Relaxed crystal structures

As2S3 (P21/c), relaxed in HSE06+D3:
{"group": "P2_1/c", "cell": {"a": 4.101, "b": 9.327, "c": 12.069, "beta": 109.39}, "sites": [["As", "4e", 0.1062, 0.3085, 0.2361], ["As", "4e", 0.3799, 0.1775, 0.0116], ["S", "4e", 0.0664, 0.7035, 0.1219], ["S", "4e", 0.1639, 0.0976, 0.1517], ["S", "4e", 0.3899, 0.6181, 0.8998]]}

Si (Fd-3m), relaxed in HSE06+D3:
{"group": "Fd-3m", "origin": 1, "cell": {"a": 5.391}, "sites": [["Si", "8a", 0, 0, 0]]}
